Relaxed crystal structures

GaGeBi2 (P63/mmc), relaxed in r2SCAN+rVV10:
{"group": "P6_3/mmc", "cell": {"a": 4.279, "c": 13.859}, "sites": [["Ga", "2b", 0, 0, 0.25], ["Ge", "2c", "1/3", "2/3", 0.25], ["Bi", "4f", "1/3", "2/3", 0.5663]]}

GaGeBi2 (P-3m1), relaxed in r2SCAN+rVV10:
{"group": "P-3m1", "cell": {"a": 4.402, "c": 15.276}, "sites": [["Ge", "2c", 0, 0, 0.08], ["Bi", "2d", "1/3", "2/3", 0.1548], ["Ga", "2d", "1/3", "2/3", 0.3398], ["Bi", "2d", "2/3", "1/3", 0.4012]]}

GaGeBi2 (P3m1), relaxed in r2SCAN+rVV10:
{"group": "P3m1", "cell": {"a": 4.342, "c": 149.025}, "sites": [["Bi", "1a", 0, 0, 0], ["Ge", "1b", "1/3", "2/3", 0.0082], ["Ge", "1b", "1/3", "2/3", 0.0246], ["Ge", "1c", "2/3", "1/3", 0.0292], ["Ge", "1c", "2/3", "1/3", 0.0457], ["Ge", "1a", 0, 0, 0.0504], ["Ge", "1a", 0, 0, 0.0669], ["Ge", "1b", "1/3", "2/3", 0.0716], ["Ge", "1b", "1/3", "2/3", 0.0882], ["Ge", "1c", "2/3", "1/3", 0.0929], ["Ge", "1c", "2/3", "1/3", 0.1095], ["Ge", "1a", 0, 0, 0.1142], ["Ge", "1a", 0, 0, 0.1308], ["Ge", "1b", "1/3", "2/3", 0.1355], ["Ge", "1b", "1/3", "2/3", 0.1521], ["Ge", "1c", "2/3", "1/3", 0.1568], ["Ge", "1c", "2/3", "1/3", 0.1734], ["Ge", "1a", 0, 0, 0.1782], ["Ge", "1a", 0, 0, 0.1947], ["Ge", "1b", "1/3", "2/3", 0.1997], ["Ge", "1b", "1/3", "2/3", 0.2163], ["Ga", "1c", "2/3", "1/3", 0.2198], ["Bi", "1c", "2/3", "1/3", 0.2387], ["Ga", "1b", "1/3", "2/3", 0.2456], ["Bi", "1b", "1/3", "2/3", 0.2639], ["Ga", "1a", 0, 0, 0.2706], ["Bi", "1a", 0, 0, 0.2889], ["Ga", "1c", "2/3", "1/3", 0.2955], ["Bi", "1c", "2/3", "1/3", 0.3139], ["Ga", "1b", "1/3", "2/3", 0.3205], ["Bi", "1b", "1/3", "2/3", 0.3388], ["Ga", "1a", 0, 0, 0.3454], ["Bi", "1a", 0, 0, 0.3637], ["Ga", "1c", "2/3", "1/3", 0.3703], ["Bi", "1c", "2/3", "1/3", 0.3886], ["Ga", "1b", "1/3", "2/3", 0.3951], ["Bi", "1b", "1/3", "2/3", 0.4134], ["Ga", "1a", 0, 0, 0.42], ["Bi", "1a", 0, 0, 0.4383], ["Ga", "1c", "2/3", "1/3", 0.4449], ["Bi", "1c", "2/3", "1/3", 0.4632], ["Ga", "1b", "1/3", "2/3", 0.4698], ["Bi", "1b", "1/3", "2/3", 0.4881], ["Ga", "1a", 0, 0, 0.4947], ["Bi", "1a", 0, 0, 0.513], ["Ga", "1c", "2/3", "1/3", 0.5196], ["Bi", "1c", "2/3", "1/3", 0.5379], ["Ga", "1b", "1/3", "2/3", 0.5444], ["Bi", "1b", "1/3", "2/3", 0.5627], ["Ga", "1a", 0, 0, 0.5693], ["Bi", "1a", 0, 0, 0.5876], ["Ga", "1c", "2/3", "1/3", 0.5942], ["Bi", "1c", "2/3", "1/3", 0.6125], ["Ga", "1b", "1/3", "2/3", 0.6191], ["Bi", "1b", "1/3", "2/3", 0.6374], ["Ga", "1a", 0, 0, 0.644], ["Bi", "1a", 0, 0, 0.6623], ["Ga", "1c", "2/3", "1/3", 0.6688], ["Bi", "1c", "2/3", "1/3", 0.6873], ["Ga", "1b", "1/3", "2/3", 0.6938], ["Bi", "1b", "1/3", "2/3", 0.7127], ["Bi", "1c", "2/3", "1/3", 0.7241], ["Bi", "1a", 0, 0, 0.7412], ["Bi", "1b", "1/3", "2/3", 0.7527], ["Bi", "1c", "2/3", "1/3", 0.7697], ["Bi", "1a", 0, 0, 0.7812], ["Bi", "1b", "1/3", "2/3", 0.7983], ["Bi", "1c", "2/3", "1/3", 0.8097], ["Bi", "1a", 0, 0, 0.8269], ["Bi", "1b", "1/3", "2/3", 0.8383], ["Bi", "1c", "2/3", "1/3", 0.8556], ["Bi", "1a", 0, 0, 0.867], ["Bi", "1b", "1/3", "2/3", 0.8843], ["Bi", "1c", "2/3", "1/3", 0.8957], ["Bi", "1a", 0, 0, 0.913], ["Bi", "1b", "1/3", "2/3", 0.9244], ["Bi", "1c", "2/3", "1/3", 0.9418], ["Bi", "1a", 0, 0, 0.9532], ["Bi", "1b", "1/3", "2/3", 0.9707], ["Bi", "1c", "2/3", "1/3", 0.9821]]}

GaGeBi2 (Pm), relaxed in r2SCAN+rVV10:
{"group": "Pm", "cell": {"a": 6.617, "b": 4.31, "c": 85.586, "beta": 89.65}, "sites": [["Ge", "1a", 0, 0, 0], ["Ge", "1b", 0.5191, 0.5, -0.0008], ["Ge", "1a", 0.3557, 0, 0.0076], ["Ge", "1b", 0.8547, 0.5, 0.0102], ["Ge", "1a", 0.3586, 0, 0.0367], ["Ge", "1b", 0.8576, 0.5, 0.0386], ["Ge", "1a", 0.6999, 0, 0.0472], ["Ge", "1b", 0.2082, 0.5, 0.0464], ["Ge", "1a", 0.702, 0, 0.0759], ["Ge", "1b", 0.2075, 0.5, 0.075], ["Ge", "1a", 0.0532, 0, 0.0843], ["Ge", "1b", 0.5482, 0.5, 0.0852], ["Ge", "1a", 0.0552, 0, 0.113], ["Ge", "1b", 0.5484, 0.5, 0.1138], ["Ge", "1a", 0.397, 0, 0.1235], ["Ge", "1b", 0.8986, 0.5, 0.1217], ["Ge", "1a", 0.4011, 0, 0.1524], ["Ge", "1b", 0.8976, 0.5, 0.1501], ["Ge", "1a", 0.7519, 0, 0.1606], ["Ge", "1b", 0.2387, 0.5, 0.1606], ["Ga", "1a", 0.8644, 0, 0.188], ["Bi", "1b", 0.1154, 0.5, 0.1912], ["Ga", "1b", 0.3805, 0.5, 0.2155], ["Bi", "1a", 0.628, 0, 0.2143], ["Ga", "1a", 0.8721, 0, 0.2401], ["Bi", "1b", 0.1249, 0.5, 0.2407], ["Ga", "1b", 0.371, 0.5, 0.2664], ["Bi", "1a", 0.6246, 0, 0.266], ["Ga", "1a", 0.8687, 0, 0.2919], ["Bi", "1b", 0.1224, 0.5, 0.2922], ["Ga", "1b", 0.3674, 0.5, 0.318], ["Bi", "1a", 0.6211, 0, 0.3178], ["Ga", "1a", 0.8655, 0, 0.3436], ["Bi", "1b", 0.1192, 0.5, 0.3437], ["Ga", "1b", 0.3639, 0.5, 0.3696], ["Bi", "1a", 0.6176, 0, 0.3695], ["Ga", "1a", 0.862, 0, 0.3953], ["Bi", "1b", 0.1158, 0.5, 0.3954], ["Ga", "1b", 0.3603, 0.5, 0.4212], ["Bi", "1a", 0.614, 0, 0.4212], ["Ga", "1a", 0.8583, 0, 0.447], ["Bi", "1b", 0.1121, 0.5, 0.447], ["Ga", "1b", 0.3565, 0.5, 0.4729], ["Bi", "1a", 0.6103, 0, 0.4728], ["Ga", "1a", 0.8545, 0, 0.4987], ["Bi", "1b", 0.1083, 0.5, 0.4987], ["Ga", "1b", 0.3526, 0.5, 0.5245], ["Bi", "1a", 0.6064, 0, 0.5245], ["Ga", "1a", 0.8505, 0, 0.5503], ["Bi", "1b", 0.1044, 0.5, 0.5504], ["Ga", "1b", 0.3488, 0.5, 0.5762], ["Bi", "1a", 0.6025, 0, 0.5762], ["Ga", "1a", 0.8467, 0, 0.602], ["Bi", "1b", 0.1005, 0.5, 0.602], ["Ga", "1b", 0.3455, 0.5, 0.6278], ["Bi", "1a", 0.5984, 0, 0.6278], ["Ga", "1a", 0.8404, 0, 0.6537], ["Bi", "1b", 0.092, 0.5, 0.6534], ["Ga", "1b", 0.3652, 0.5, 0.6771], ["Bi", "1a", 0.6175, 0, 0.6806], ["Bi", "1b", 0.2196, 0.5, 0.7087], ["Bi", "1b", 0.7692, 0.5, 0.7093], ["Bi", "1a", 0.7381, 0, 0.7352], ["Bi", "1a", 0.2799, 0, 0.7346], ["Bi", "1b", 0.2438, 0.5, 0.7641], ["Bi", "1b", 0.7963, 0.5, 0.7642], ["Bi", "1a", 0.7488, 0, 0.7912], ["Bi", "1a", 0.2903, 0, 0.7917], ["Bi", "1b", 0.2473, 0.5, 0.8193], ["Bi", "1b", 0.8007, 0.5, 0.8185], ["Bi", "1a", 0.7464, 0, 0.847], ["Bi", "1a", 0.2874, 0, 0.849], ["Bi", "1b", 0.242, 0.5, 0.8751], ["Bi", "1b", 0.7936, 0.5, 0.8729], ["Bi", "1a", 0.7287, 0, 0.9033], ["Bi", "1a", 0.2681, 0, 0.9073], ["Bi", "1b", 0.2268, 0.5, 0.9325], ["Bi", "1b", 0.7747, 0.5, 0.9282], ["Bi", "1a", 0.925, 0, 0.9681], ["Bi", "1b", 0.5991, 0.5, 0.9676]]}

GaGeBi2 (R-3m), relaxed in r2SCAN+rVV10:
{"group": "R-3m", "cell": {"a": 4.292, "c": 45.69}, "sites": [["Ge", "6c", 0, 0, 0.0277], ["Ga", "6c", 0, 0, 0.3686], ["Bi", "6c", 0, 0, 0.433], ["Bi", "6c", 0, 0, 0.8036]]}

GaGeBi2 (P3), relaxed in r2SCAN+rVV10:
{"group": "P3", "cell": {"a": 7.815, "c": 46.956}, "sites": [["Bi", "1a", 0, 0, 0.9851], ["Ge", "3d", 0.4882, 0.4948, 0.0018], ["Ge", "1b", "1/3", "2/3", 0.0222], ["Ge", "3d", 0.8272, 0.6712, 0.0176], ["Ge", "1b", "1/3", "2/3", 0.0737], ["Ge", "3d", 0.8245, 0.6711, 0.0699], ["Ge", "1c", "2/3", "1/3", 0.0876], ["Ge", "3d", 0.1771, 0.3291, 0.09], ["Ge", "1c", "2/3", "1/3", 0.1397], ["Ge", "3d", 0.1931, 0.328, 0.1418], ["Ge", "1a", 0, 0, 0.1618], ["Ga", "3d", 0.4686, 0.0005, 0.1592], ["Bi", "3d", 0.3368, 0.0049, 0.2147], ["Ga", "3d", 0.6596, -0.0043, 0.2349], ["Bi", "3d", 0.6699, -0.0008, 0.2938], ["Ga", "3d", 0.3364, 0.0005, 0.3129], ["Bi", "3d", 0.334, 0.0004, 0.3712], ["Ga", "1a", 0, 0, 0.3902], ["Ga", "1b", "1/3", "2/3", 0.39], ["Ga", "1c", "2/3", "1/3", 0.3902], ["Bi", "1a", 0, 0, 0.4487], ["Bi", "1b", "1/3", "2/3", 0.4483], ["Bi", "1c", "2/3", "1/3", 0.4484], ["Ga", "3d", 0.6655, -0.0002, 0.4675], ["Bi", "3d", 0.6654, 0, 0.5258], ["Ga", "3d", 0.3318, 0, 0.5455], ["Bi", "3d", 0.2969, 0, 0.6039], ["Ga", "1b", "1/3", "2/3", 0.6084], ["Ga", "1c", "2/3", "1/3", 0.6084], ["Bi", "1a", 0, 0, 0.663], ["Bi", "1b", "1/3", "2/3", 0.6698], ["Bi", "1c", "2/3", "1/3", 0.6697], ["Bi", "3d", 0.6789, 0.0001, 0.7015], ["Bi", "3d", 0.3341, 0, 0.7536], ["Bi", "1a", 0, 0, 0.7877], ["Bi", "1b", "1/3", "2/3", 0.788], ["Bi", "1c", "2/3", "1/3", 0.7879], ["Bi", "3d", 0.6637, -0.0008, 0.8401], ["Bi", "3d", 0.3311, 0.0005, 0.8748], ["Bi", "3d", 0.4341, 0.509, 0.944]]}

GaGeBi2 (Pm), relaxed in r2SCAN+rVV10:
{"group": "Pm", "cell": {"a": 6.605, "b": 4.302, "c": 86.472, "beta": 90.88}, "sites": [["Ge", "1a", 0, 0, 0], ["Ge", "1b", 0.5185, 0.5, 0.9993], ["Ge", "1a", 0.3576, 0, 0.0076], ["Ge", "1b", 0.8576, 0.5, 0.0101], ["Ge", "1a", 0.368, 0, 0.0363], ["Ge", "1b", 0.8676, 0.5, 0.0382], ["Ge", "1a", 0.7124, 0, 0.0468], ["Ge", "1b", 0.2204, 0.5, 0.046], ["Ge", "1a", 0.7224, 0, 0.0752], ["Ge", "1b", 0.2275, 0.5, 0.0743], ["Ge", "1a", 0.076, 0, 0.0835], ["Ge", "1b", 0.5713, 0.5, 0.0844], ["Ge", "1a", 0.0858, 0, 0.1119], ["Ge", "1b", 0.5793, 0.5, 0.1127], ["Ge", "1a", 0.4306, 0, 0.1223], ["Ge", "1b", 0.9317, 0.5, 0.1206], ["Ge", "1a", 0.4426, 0, 0.151], ["Ge", "1b", 0.9384, 0.5, 0.1487], ["Ge", "1a", 0.7957, 0, 0.1591], ["Ge", "1b", 0.2826, 0.5, 0.1591], ["Ga", "1a", 0.9157, 0, 0.1863], ["Bi", "1b", 0.1683, 0.5, 0.1894], ["Ga", "1b", 0.4396, 0.5, 0.2135], ["Bi", "1a", 0.6873, 0, 0.2123], ["Ga", "1a", 0.938, 0, 0.2379], ["Bi", "1b", 0.1915, 0.5, 0.2385], ["Ga", "1b", 0.4443, 0.5, 0.264], ["Bi", "1a", 0.6981, 0, 0.2636], ["Ga", "1a", 0.949, 0, 0.2892], ["Bi", "1b", 0.2031, 0.5, 0.2895], ["Ga", "1b", 0.4548, 0.5, 0.315], ["Bi", "1a", 0.7089, 0, 0.3148], ["Ga", "1a", 0.9599, 0, 0.3405], ["Bi", "1b", 0.2141, 0.5, 0.3406], ["Ga", "1b", 0.4653, 0.5, 0.3662], ["Bi", "1a", 0.7195, 0, 0.3661], ["Ga", "1a", 0.9705, 0, 0.3917], ["Bi", "1b", 0.2247, 0.5, 0.3917], ["Ga", "1b", 0.4757, 0.5, 0.4173], ["Bi", "1a", 0.7299, 0, 0.4173], ["Ga", "1a", 0.9809, 0, 0.4429], ["Bi", "1b", 0.2351, 0.5, 0.4429], ["Ga", "1b", 0.486, 0.5, 0.4686], ["Bi", "1a", 0.7403, 0, 0.4685], ["Ga", "1a", 0.9912, 0, 0.4941], ["Bi", "1b", 0.2455, 0.5, 0.4942], ["Ga", "1b", 0.4962, 0.5, 0.5198], ["Bi", "1a", 0.7505, 0, 0.5197], ["Ga", "1a", 1.0015, 0, 0.5452], ["Bi", "1b", 0.2559, 0.5, 0.5454], ["Ga", "1b", 0.5064, 0.5, 0.5711], ["Bi", "1a", 0.7608, 0, 0.5708], ["Ga", "1a", 1.0121, 0, 0.5963], ["Bi", "1b", 0.2665, 0.5, 0.5967], ["Ga", "1b", 0.5171, 0.5, 0.6224], ["Bi", "1a", 0.771, 0, 0.6219], ["Ga", "1a", 0.0252, 0, 0.6471], ["Bi", "1b", 0.2784, 0.5, 0.6481], ["Ga", "1b", 0.521, 0.5, 0.6743], ["Bi", "1a", 0.7767, 0, 0.6722], ["Bi", "1b", 0.3419, 0.5, 0.7029], ["Bi", "1a", 1.0171, 0, 0.7029], ["Bi", "1a", 0.6463, 0, 0.734], ["Bi", "1a", 0.1959, 0, 0.7408], ["Bi", "1b", 0.6917, 0.5, 0.7588], ["Bi", "1b", 0.1497, 0.5, 0.7653], ["Bi", "1a", 0.6708, 0, 0.791], ["Bi", "1a", 0.2192, 0, 0.7969], ["Bi", "1b", 0.722, 0.5, 0.8159], ["Bi", "1b", 0.1781, 0.5, 0.8218], ["Bi", "1a", 0.6855, 0, 0.8475], ["Bi", "1a", 0.2323, 0, 0.8533], ["Bi", "1b", 0.737, 0.5, 0.8723], ["Bi", "1b", 0.191, 0.5, 0.8783], ["Bi", "1a", 0.6826, 0, 0.904], ["Bi", "1a", 0.2265, 0, 0.9105], ["Bi", "1b", 0.7351, 0.5, 0.9284], ["Bi", "1b", 0.1899, 0.5, 0.9353], ["Bi", "1a", 0.9146, 0, 0.9684], ["Bi", "1b", 0.5871, 0.5, 0.968]]}

GaGeBi2 (P-3m1), relaxed in r2SCAN+rVV10:
{"group": "P-3m1", "cell": {"a": 4.302, "c": 60.112}, "sites": [["Ga", "2c", 0, 0, 0.1987], ["Ga", "2d", "1/3", "2/3", 0.0734], ["Ga", "2d", "1/3", "2/3", 0.737], ["Ga", "2d", "1/3", "2/3", 0.864], ["Ge", "2c", 0, 0, 0.0206], ["Ge", "2d", "1/3", "2/3", 0.0326], ["Ge", "2d", "1/3", "2/3", 0.2706], ["Ge", "2d", "1/3", "2/3", 0.3115], ["Bi", "2c", 0, 0, 0.1532], ["Bi", "2c", 0, 0, 0.3325], ["Bi", "2c", 0, 0, 0.4493], ["Bi", "2d", "1/3", "2/3", 0.4049], ["Bi", "2d", "1/3", "2/3", 0.5222], ["Bi", "2d", "1/3", "2/3", 0.6236], ["Bi", "2d", "1/3", "2/3", 0.7835], ["Bi", "2d", "1/3", "2/3", 0.909]]}

GaGeBi2 (R3m), relaxed in r2SCAN+rVV10:
{"group": "R3m", "cell": {"a": 4.327, "c": 90.536}, "sites": [["Bi", "3a", 0, 0, 0], ["Ge", "3a", 0, 0, 0.6803], ["Ge", "3a", 0, 0, 0.7074], ["Ge", "3a", 0, 0, 0.3821], ["Ge", "3a", 0, 0, 0.4095], ["Ga", "3a", 0, 0, 0.0815], ["Bi", "3a", 0, 0, 0.1125], ["Ga", "3a", 0, 0, 0.7905], ["Bi", "3a", 0, 0, 0.8208], ["Ga", "3a", 0, 0, 0.4983], ["Bi", "3a", 0, 0, 0.5288], ["Ga", "3a", 0, 0, 0.2062], ["Bi", "3a", 0, 0, 0.2375], ["Bi", "3a", 0, 0, 0.923], ["Bi", "3a", 0, 0, 0.6184], ["Bi", "3a", 0, 0, 0.304]]}

GaGeBi2 (P-3m1), relaxed in r2SCAN+rVV10:
{"group": "P-3m1", "cell": {"a": 4.33, "c": 149.152}, "sites": [["Ge", "2c", 0, 0, 0.0083], ["Ge", "2d", "1/3", "2/3", 0.013], ["Ge", "2d", "1/3", "2/3", 0.0296], ["Ge", "2d", "2/3", "1/3", 0.0343], ["Ge", "2d", "2/3", "1/3", 0.0509], ["Ge", "2c", 0, 0, 0.0556], ["Ge", "2c", 0, 0, 0.0722], ["Ge", "2d", "1/3", "2/3", 0.077], ["Ga", "2d", "1/3", "2/3", 0.0934], ["Bi", "2d", "2/3", "1/3", 0.1004], ["Ga", "2d", "2/3", "1/3", 0.1185], ["Bi", "2c", 0, 0, 0.1252], ["Ga", "2c", 0, 0, 0.1434], ["Bi", "2d", "1/3", "2/3", 0.1501], ["Ga", "2d", "1/3", "2/3", 0.1684], ["Bi", "2d", "2/3", "1/3", 0.175], ["Ga", "2d", "2/3", "1/3", 0.1933], ["Bi", "2c", 0, 0, 0.1999], ["Ga", "2c", 0, 0, 0.2182], ["Bi", "2d", "1/3", "2/3", 0.2248], ["Ga", "2d", "1/3", "2/3", 0.2431], ["Bi", "2d", "2/3", "1/3", 0.2497], ["Ga", "2d", "2/3", "1/3", 0.268], ["Bi", "2c", 0, 0, 0.2747], ["Ga", "2c", 0, 0, 0.2931], ["Bi", "2d", "2/3", "1/3", 0.3001], ["Ga", "2d", "2/3", "1/3", 0.3188], ["Ge", "2d", "1/3", "2/3", 0.3219], ["Ge", "2d", "1/3", "2/3", 0.3383], ["Bi", "2c", 0, 0, 0.3467], ["Bi", "2d", "2/3", "1/3", 0.3643], ["Bi", "2d", "1/3", "2/3", 0.3757], ["Bi", "2c", 0, 0, 0.3933], ["Bi", "2d", "2/3", "1/3", 0.4046], ["Bi", "2d", "1/3", "2/3", 0.4222], ["Bi", "2c", 0, 0, 0.4336], ["Bi", "2d", "2/3", "1/3", 0.451], ["Bi", "2d", "1/3", "2/3", 0.4624], ["Bi", "2c", 0, 0, 0.4799], ["Bi", "2d", "2/3", "1/3", 0.4913]]}
